Relaxed crystal structures

CaSi2 (R-3m), relaxed in r2SCAN:
{"group": "R-3m", "cell": {"a": 3.867, "c": 30.372}, "sites": [["Ca", "6c", 0, 0, 0.0802], ["Si", "6c", 0, 0, 0.1824], ["Si", "6c", 0, 0, 0.3468]]}

ScInSi (Cmcm), relaxed in r2SCAN:
{"group": "Cmcm", "cell": {"a": 3.976, "b": 16.361, "c": 3.718}, "sites": [["Sc", "4c", 0, 0.4145, 0.25], ["In", "4c", 0, 0.2116, 0.25], ["Si", "4c", 0, 0.0462, 0.25]]}

Sc4HgSi4 (Pmmn), relaxed in r2SCAN:
{"group": "Pmmn", "origin": 2, "cell": {"a": 3.994, "b": 3.682, "c": 22.635}, "sites": [["Sc", "2a", 0.25, 0.25, 0.8305], ["Sc", "2a", 0.25, 0.25, 0.2673], ["Sc", "2b", 0.25, 0.75, 0.9517], ["Sc", "2b", 0.25, 0.75, 0.3888], ["Si", "2a", 0.25, 0.25, 0.1444], ["Si", "2a", 0.25, 0.25, 0.7086], ["Si", "2b", 0.25, 0.75, 0.0742], ["Si", "2b", 0.25, 0.75, 0.6407], ["Hg", "2b", 0.25, 0.75, 0.5247]]}

SrSc4Si4 (Pmmn), relaxed in r2SCAN:
{"group": "Pmmn", "origin": 2, "cell": {"a": 3.998, "b": 3.682, "c": 26.363}, "sites": [["Sc", "2a", 0.25, 0.25, 0.8543], ["Sc", "2a", 0.25, 0.25, 0.2293], ["Sc", "2b", 0.25, 0.75, 0.9584], ["Sc", "2b", 0.25, 0.75, 0.3314], ["Si", "2a", 0.25, 0.25, 0.1239], ["Si", "2a", 0.25, 0.25, 0.749], ["Si", "2b", 0.25, 0.75, 0.0635], ["Si", "2b", 0.25, 0.75, 0.6873], ["Sr", "2b", 0.25, 0.75, 0.5649]]}

SrY4Si4 (Pmmn), relaxed in r2SCAN:
{"group": "Pmmn", "origin": 2, "cell": {"a": 4.278, "b": 3.858, "c": 27.323}, "sites": [["Y", "2a", 0.25, 0.25, 0.8493], ["Y", "2a", 0.25, 0.25, 0.2358], ["Y", "2b", 0.25, 0.75, 0.9577], ["Y", "2b", 0.25, 0.75, 0.3432], ["Si", "2a", 0.25, 0.25, 0.1257], ["Si", "2a", 0.25, 0.25, 0.7394], ["Si", "2b", 0.25, 0.75, 0.0674], ["Si", "2b", 0.25, 0.75, 0.681], ["Sr", "2b", 0.25, 0.75, 0.5588]]}

SrLuY3Si4 (Pmmn), relaxed in r2SCAN:
{"group": "Pmmn", "origin": 2, "cell": {"a": 4.244, "b": 3.838, "c": 27.246}, "sites": [["Y", "2a", 0.25, 0.25, 0.8484], ["Y", "2a", 0.25, 0.25, 0.2371], ["Y", "2b", 0.25, 0.75, 0.9576], ["Lu", "2b", 0.25, 0.75, 0.3424], ["Si", "2a", 0.25, 0.25, 0.1262], ["Si", "2a", 0.25, 0.25, 0.7379], ["Si", "2b", 0.25, 0.75, 0.068], ["Si", "2b", 0.25, 0.75, 0.6785], ["Sr", "2b", 0.25, 0.75, 0.56]]}

BaThSc2Si2 (P4/nmm), relaxed in r2SCAN:
{"group": "P4/nmm", "origin": 2, "cell": {"a": 4.359, "c": 17.008}, "sites": [["Ba", "2c", 0.25, 0.25, 0.4154], ["Th", "2c", 0.25, 0.25, 0.0686], ["Sc", "4f", 0.75, 0.25, 0.2348], ["Si", "2c", 0.25, 0.25, 0.8823], ["Si", "2c", 0.25, 0.25, 0.6593]]}

SrThSc2Si2 (P4/nmm), relaxed in r2SCAN:
{"group": "P4/nmm", "origin": 2, "cell": {"a": 4.341, "c": 16.255}, "sites": [["Sr", "2c", 0.25, 0.25, 0.4225], ["Th", "2c", 0.25, 0.25, 0.0717], ["Sc", "4f", 0.75, 0.25, 0.2459], ["Si", "2c", 0.25, 0.25, 0.8768], ["Si", "2c", 0.25, 0.25, 0.6409]]}

CaThSc2Si2 (P4/nmm), relaxed in r2SCAN:
{"group": "P4/nmm", "origin": 2, "cell": {"a": 4.298, "c": 15.789}, "sites": [["Ca", "2c", 0.25, 0.25, 0.4275], ["Th", "2c", 0.25, 0.25, 0.0739], ["Sc", "4f", 0.75, 0.25, 0.2548], ["Si", "2c", 0.25, 0.25, 0.8727], ["Si", "2c", 0.25, 0.25, 0.6289]]}

SrThSc2Si2 (P4/nmm), relaxed in PBEsol:
{"group": "P4/nmm", "origin": 2, "cell": {"a": 4.282, "c": 16.09}, "sites": [["Sr", "2c", 0.25, 0.25, 0.4224], ["Th", "2c", 0.25, 0.25, 0.0715], ["Sc", "4f", 0.75, 0.25, 0.2444], ["Si", "2c", 0.25, 0.25, 0.8774], ["Si", "2c", 0.25, 0.25, 0.6416]]}

SrThSc2Si2 (I4mm), relaxed in PBEsol:
{"group": "I4mm", "cell": {"a": 4.287, "c": 15.868}, "sites": [["Sr", "2a", 0, 0, 0.322], ["Th", "2a", 0, 0, 0.6731], ["Sc", "4b", 0, 0.5, 0.0015], ["Si", "2a", 0, 0, 0.121], ["Si", "2a", 0, 0, 0.8841]]}

CaThSc2Si2 (P4/nmm), relaxed in PBEsol:
{"group": "P4/nmm", "origin": 2, "cell": {"a": 4.235, "c": 15.648}, "sites": [["Ca", "2c", 0.25, 0.25, 0.4274], ["Th", "2c", 0.25, 0.25, 0.0733], ["Sc", "4f", 0.75, 0.25, 0.2537], ["Si", "2c", 0.25, 0.25, 0.8729], ["Si", "2c", 0.25, 0.25, 0.6289]]}

CaThSc2Si2 (P4/nmm), relaxed in r2SCAN:
{"group": "P4/nmm", "origin": 2, "cell": {"a": 4.322, "c": 15.533}, "sites": [["Ca", "2c", 0.25, 0.25, 0.5723], ["Th", "2c", 0.25, 0.25, 0.0731], ["Sc", "4f", 0.75, 0.25, 0.2516], ["Si", "2c", 0.25, 0.25, 0.8705], ["Si", "2c", 0.25, 0.25, 0.3683]]}

CaThSc2Si2 (P21/m), relaxed in r2SCAN:
{"group": "P2_1/m", "cell": {"a": 7.635, "b": 4.298, "c": 8.764, "beta": 90.71}, "sites": [["Th", "2e", 0.0323, 0.25, 0.6698], ["Ca", "2e", 0.5312, 0.25, 0.8304], ["Sc", "2e", 0.1344, 0.25, 0.0602], ["Sc", "2e", 0.6357, 0.25, 0.4402], ["Si", "2e", 0.264, 0.25, 0.3712], ["Si", "2e", 0.7718, 0.25, 0.1311]]}
